Relaxed structures from a DFT study of gaseous Mo(NtBu)2H2; name: bis(tert-butylimido)dihydridomolybdenum

They can include metastable forms and fragments. An ion may have rearranged or come apart. Learned potentials proposed many of the starting structures.

The neutral form of Mo(NtBu)2H2 (8 C, 20 H, 1 Mo and 2 N atoms, singlet), relaxed in ωB97X-D3(BJ):
31
pbc="F F F"
Mo -1.253 -1.714 -0.042
C 2.438 -1.069 0.716
C 1.775 -1.305 -0.648
C 1.755 -0.016 -1.478
C 2.504 -2.42 -1.412
N 0.415 -1.752 -0.425
H 2.43 -1.995 1.31
H 1.896 -0.295 1.281
H 3.482 -0.743 0.585
H 1.222 -0.179 -2.427
H 2.783 0.311 -1.703
H 1.247 0.79 -0.93
H 2.489 -3.355 -0.831
H 3.552 -2.136 -1.596
H 2.014 -2.605 -2.379
C -3.102 1.61 1.384
C -1.797 1.275 0.648
C -0.588 1.618 1.525
C -1.733 2.019 -0.693
N -1.805 -0.149 0.381
H -3.16 1.057 2.334
H -3.154 2.689 1.6
H -3.972 1.333 0.769
H -0.611 1.033 2.457
H -0.591 2.689 1.782
H 0.35 1.391 0.998
H -0.815 1.753 -1.239
H -1.742 3.108 -0.528
H -2.595 1.75 -1.321
H -1.386 -2.629 1.417
H -2.047 -2.067 -1.535

The cation of Mo(NtBu)2H2 (8 C, 20 H, 1 Mo and 2 N atoms, charge +1, doublet), relaxed in ωB97X-D3(BJ):
31
pbc="F F F"
Mo -2.057 0.276 0.05
C -0.28 3.625 -0.936
C 0.308 2.208 -0.774
C 0.906 1.694 -2.089
C 1.318 2.158 0.384
N -0.793 1.355 -0.415
H -1.031 3.65 -1.739
H -0.734 3.975 0.002
H 0.539 4.308 -1.206
H 0.158 1.713 -2.895
H 1.749 2.339 -2.379
H 1.28 0.666 -1.974
H 2.166 2.817 0.145
H 0.859 2.502 1.322
H 1.703 1.137 0.524
C 0.332 -2.011 2.183
C -0.255 -2.22 0.782
C -1.135 -3.483 0.714
C 0.835 -2.248 -0.304
N -1.112 -1.105 0.475
H 0.921 -1.083 2.226
H 0.994 -2.854 2.428
H -0.465 -1.962 2.939
H -1.942 -3.443 1.46
H -0.504 -4.357 0.934
H -1.571 -3.608 -0.288
H 1.496 -3.107 -0.116
H 0.393 -2.355 -1.305
H 1.442 -1.332 -0.271
H -2.857 -0.144 -1.403
H -2.662 0.89 1.528

The anion of Mo(NtBu)2H2 (8 C, 20 H, 1 Mo and 2 N atoms, charge -1, doublet), relaxed in ωB97X-D3(BJ):
31
pbc="F F F"
Mo -0.708 -1.645 0.207
C 3.166 -1.548 -0.843
C 1.887 -0.994 -1.498
C 1.915 0.544 -1.46
C 1.809 -1.471 -2.96
N 0.747 -1.487 -0.785
H 3.143 -2.649 -0.852
H 3.217 -1.22 0.207
H 4.074 -1.203 -1.37
H 0.992 0.944 -1.91
H 2.785 0.952 -2.006
H 1.955 0.891 -0.415
H 1.777 -2.572 -2.992
H 2.676 -1.12 -3.549
H 0.885 -1.094 -3.425
C -2.105 0.922 3.021
C -1.887 1 1.499
C -0.774 2.018 1.19
C -3.192 1.441 0.813
N -1.519 -0.297 1.012
H -1.178 0.585 3.512
H -2.398 1.901 3.441
H -2.892 0.186 3.247
H 0.167 1.695 1.662
H -1.03 3.029 1.558
H -0.604 2.067 0.103
H -3.043 1.485 -0.278
H -3.523 2.434 1.169
H -3.986 0.705 1.014
H -0.462 -2.928 1.368
H -1.895 -2.574 -0.679
